Relaxed structures from a DFT study of the reaction SiH2(g) + H* → SiH3* (insertion in a surface bond) at a surface Si atom on H-covered Si(001)-2×1, strained by −1.5% in its plane

They can include metastable forms and reference structures, such as a clean host or a free molecule. Learned potentials proposed many of the starting structures, and made any amorphous part.

A slab (H50Si113), relaxed in r2SCAN+rVV10 with the first 64 atoms held:
163
Lattice="15.1441 0 0 0 15.1441 0 0 0 27.5" pbc="T T F"
H 1.893 0.771 6
H 5.679 0.771 6
H 9.465 0.771 6
H 13.251 0.771 6
H 1.893 3.015 6
H 5.679 3.015 6
H 9.465 3.015 6
H 13.251 3.015 6
H 1.893 4.557 6
H 5.679 4.557 6
H 9.465 4.557 6
H 13.251 4.557 6
H 1.893 6.801 6
H 5.679 6.801 6
H 9.465 6.801 6
H 13.251 6.801 6
H 1.893 8.343 6
H 5.679 8.343 6
H 9.465 8.343 6
H 13.251 8.343 6
H 1.893 10.587 6
H 5.679 10.587 6
H 9.465 10.587 6
H 13.251 10.587 6
H 1.893 12.129 6
H 5.679 12.129 6
H 9.465 12.129 6
H 13.251 12.129 6
H 1.893 14.373 6
H 5.679 14.373 6
H 9.465 14.373 6
H 13.251 14.373 6
Si 1.893 1.893 6.98
Si 5.679 1.893 6.98
Si 9.465 1.893 6.98
Si 13.251 1.893 6.98
Si 1.893 5.679 6.98
Si 5.679 5.679 6.98
Si 9.465 5.679 6.98
Si 13.251 5.679 6.98
Si 1.893 9.465 6.98
Si 5.679 9.465 6.98
Si 9.465 9.465 6.98
Si 13.251 9.465 6.98
Si 1.893 13.251 6.98
Si 5.679 13.251 6.98
Si 9.465 13.251 6.98
Si 13.251 13.251 6.98
Si 0 1.893 8.354
Si 3.786 1.893 8.354
Si 7.572 1.893 8.354
Si 11.358 1.893 8.354
Si 0 5.679 8.354
Si 3.786 5.679 8.354
Si 7.572 5.679 8.354
Si 11.358 5.679 8.354
Si 0 9.465 8.354
Si 3.786 9.465 8.354
Si 7.572 9.465 8.354
Si 11.358 9.465 8.354
Si 0 13.251 8.354
Si 3.786 13.251 8.354
Si 7.572 13.251 8.354
Si 11.358 13.251 8.354
Si 3.818 0 9.726
Si 7.54 0 9.726
Si 11.391 0 9.726
Si 15.111 0 9.726
Si 3.819 3.786 9.726
Si 7.539 3.786 9.726
Si 11.392 3.785 9.724
Si 15.113 3.786 9.726
Si 3.818 7.572 9.726
Si 7.539 7.572 9.726
Si 11.39 7.572 9.726
Si 15.112 7.572 9.726
Si 3.819 11.358 9.726
Si 7.539 11.358 9.726
Si 11.39 11.358 9.725
Si 15.112 11.358 9.725
Si 1.893 0 11.02
Si 9.465 0 11.02
Si 1.894 3.787 11.021
Si 9.467 3.783 11.016
Si 1.893 7.572 11.021
Si 9.465 7.573 11.02
Si 1.893 11.358 11.02
Si 9.464 11.358 11.019
Si 5.679 0 11.177
Si 13.251 0 11.178
Si 5.679 3.787 11.179
Si 13.252 3.785 11.176
Si 5.678 7.572 11.178
Si 13.251 7.572 11.177
Si 5.679 11.357 11.179
Si 13.251 11.36 11.176
Si 9.469 5.675 12.348
Si 1.893 1.893 12.355
Si 9.465 1.893 12.355
Si 1.895 5.679 12.357
Si 1.892 9.465 12.354
Si 9.462 9.466 12.355
Si 1.893 13.251 12.355
Si 9.465 13.251 12.354
Si 5.678 1.893 12.59
Si 13.25 1.894 12.591
Si 5.679 5.681 12.592
Si 13.251 5.678 12.588
Si 5.678 9.464 12.593
Si 13.25 9.467 12.587
Si 5.678 13.251 12.59
Si 13.251 13.251 12.59
Si 7.678 5.68 13.844
Si 0.099 1.893 13.853
Si 3.686 1.893 13.854
Si 7.671 1.893 13.852
Si 11.258 1.894 13.855
Si 0.098 5.678 13.851
Si 3.688 5.681 13.86
Si 11.258 5.677 13.851
Si 0.096 9.467 13.851
Si 3.684 9.464 13.854
Si 7.67 9.463 13.858
Si 11.258 9.469 13.85
Si 0.099 13.251 13.854
Si 3.686 13.251 13.854
Si 7.671 13.251 13.852
Si 11.258 13.252 13.853
Si 0.692 0 15.095
Si 3.094 0 15.096
Si 8.263 0 15.095
Si 10.665 0 15.095
Si 0.691 3.786 15.095
Si 3.093 3.786 15.097
Si 8.261 3.787 15.092
Si 10.663 3.787 15.097
Si 0.684 7.573 15.092
Si 3.083 7.574 15.097
Si 8.263 7.567 15.105
Si 10.665 7.574 15.086
Si 0.692 11.358 15.096
Si 3.094 11.358 15.096
Si 8.263 11.359 15.097
Si 10.665 11.359 15.096
H 0.134 0 16.48
H 3.651 0.001 16.481
H 7.706 -0.001 16.479
H 11.222 0 16.48
H 0.133 3.786 16.48
H 3.648 3.782 16.483
H 7.699 3.789 16.476
H 11.218 3.791 16.483
H 0.126 7.572 16.476
H 3.624 7.581 16.488
H 11.219 7.573 16.473
H 0.133 11.357 16.48
H 3.654 11.355 16.48
H 7.705 11.368 16.481
H 11.225 11.359 16.48
H 6.01 7.064 17.29
Si 7.444 7.455 17.291
H 8.214 6.431 18.045
H 7.584 8.762 17.982

A slab (H50Si113), relaxed in r2SCAN+rVV10 with the first 64 atoms held:
163
Lattice="15.1441 0 0 0 15.1441 0 0 0 27.5" pbc="T T F"
H 1.893 0.771 6
H 5.679 0.771 6
H 9.465 0.771 6
H 13.251 0.771 6
H 1.893 3.015 6
H 5.679 3.015 6
H 9.465 3.015 6
H 13.251 3.015 6
H 1.893 4.557 6
H 5.679 4.557 6
H 9.465 4.557 6
H 13.251 4.557 6
H 1.893 6.801 6
H 5.679 6.801 6
H 9.465 6.801 6
H 13.251 6.801 6
H 1.893 8.343 6
H 5.679 8.343 6
H 9.465 8.343 6
H 13.251 8.343 6
H 1.893 10.587 6
H 5.679 10.587 6
H 9.465 10.587 6
H 13.251 10.587 6
H 1.893 12.129 6
H 5.679 12.129 6
H 9.465 12.129 6
H 13.251 12.129 6
H 1.893 14.373 6
H 5.679 14.373 6
H 9.465 14.373 6
H 13.251 14.373 6
Si 1.893 1.893 6.98
Si 5.679 1.893 6.98
Si 9.465 1.893 6.98
Si 13.251 1.893 6.98
Si 1.893 5.679 6.98
Si 5.679 5.679 6.98
Si 9.465 5.679 6.98
Si 13.251 5.679 6.98
Si 1.893 9.465 6.98
Si 5.679 9.465 6.98
Si 9.465 9.465 6.98
Si 13.251 9.465 6.98
Si 1.893 13.251 6.98
Si 5.679 13.251 6.98
Si 9.465 13.251 6.98
Si 13.251 13.251 6.98
Si 0 1.893 8.354
Si 3.786 1.893 8.354
Si 7.572 1.893 8.354
Si 11.358 1.893 8.354
Si 0 5.679 8.354
Si 3.786 5.679 8.354
Si 7.572 5.679 8.354
Si 11.358 5.679 8.354
Si 0 9.465 8.354
Si 3.786 9.465 8.354
Si 7.572 9.465 8.354
Si 11.358 9.465 8.354
Si 0 13.251 8.354
Si 3.786 13.251 8.354
Si 7.572 13.251 8.354
Si 11.358 13.251 8.354
Si 3.818 0 9.726
Si 7.54 0 9.726
Si 11.391 0 9.726
Si 15.111 0 9.726
Si 3.819 3.786 9.726
Si 7.539 3.786 9.726
Si 11.391 3.785 9.724
Si 15.112 3.786 9.725
Si 3.818 7.572 9.726
Si 7.539 7.572 9.726
Si 11.39 7.572 9.726
Si 15.112 7.572 9.726
Si 3.819 11.358 9.726
Si 7.539 11.358 9.726
Si 11.391 11.359 9.725
Si 15.112 11.358 9.725
Si 1.893 0 11.02
Si 9.465 0 11.02
Si 1.893 3.786 11.02
Si 9.465 3.785 11.018
Si 1.893 7.572 11.021
Si 9.465 7.572 11.021
Si 1.893 11.358 11.02
Si 9.465 11.359 11.018
Si 5.678 0 11.177
Si 13.251 0 11.178
Si 5.679 3.788 11.18
Si 13.251 3.785 11.175
Si 5.678 7.572 11.178
Si 13.25 7.572 11.177
Si 5.679 11.357 11.18
Si 13.251 11.36 11.175
Si 1.893 1.893 12.355
Si 9.465 1.893 12.354
Si 1.893 5.679 12.355
Si 9.465 5.677 12.352
Si 1.893 9.465 12.355
Si 9.465 9.467 12.353
Si 1.893 13.251 12.355
Si 9.465 13.251 12.354
Si 5.678 1.893 12.59
Si 13.25 1.893 12.59
Si 5.679 5.681 12.594
Si 13.25 5.677 12.587
Si 5.679 9.463 12.594
Si 13.25 9.467 12.587
Si 5.678 13.251 12.59
Si 13.25 13.251 12.591
Si 0.099 1.893 13.853
Si 3.686 1.893 13.854
Si 7.671 1.893 13.851
Si 11.258 1.894 13.854
Si 0.096 5.677 13.85
Si 3.685 5.681 13.857
Si 7.675 5.681 13.853
Si 11.258 5.675 13.85
Si 0.096 9.467 13.85
Si 3.685 9.464 13.857
Si 7.674 9.463 13.853
Si 11.258 9.469 13.851
Si 0.099 13.251 13.853
Si 3.686 13.251 13.854
Si 7.671 13.251 13.851
Si 11.258 13.251 13.854
Si 0.692 0 15.095
Si 3.093 0 15.096
Si 8.263 0 15.094
Si 10.665 0 15.095
Si 0.691 3.786 15.095
Si 3.093 3.786 15.097
Si 8.262 3.785 15.095
Si 10.663 3.786 15.097
Si 0.681 7.572 15.09
Si 3.08 7.572 15.097
Si 8.267 7.572 15.107
Si 10.67 7.572 15.086
Si 0.691 11.358 15.095
Si 3.093 11.358 15.097
Si 8.262 11.359 15.095
Si 10.663 11.358 15.097
H 0.134 0 16.48
H 3.65 0 16.48
H 7.705 0 16.479
H 11.222 0 16.48
H 0.133 3.787 16.48
H 3.649 3.786 16.482
H 7.702 3.779 16.478
H 11.221 3.788 16.482
H 0.124 7.572 16.475
H 3.616 7.573 16.488
H 11.225 7.572 16.473
H 0.133 11.357 16.48
H 3.649 11.359 16.482
H 7.702 11.365 16.479
H 11.221 11.357 16.482
H 5.969 7.563 17.3
Si 7.455 7.569 17.297
H 7.939 6.364 18.022
H 7.929 8.777 18.022
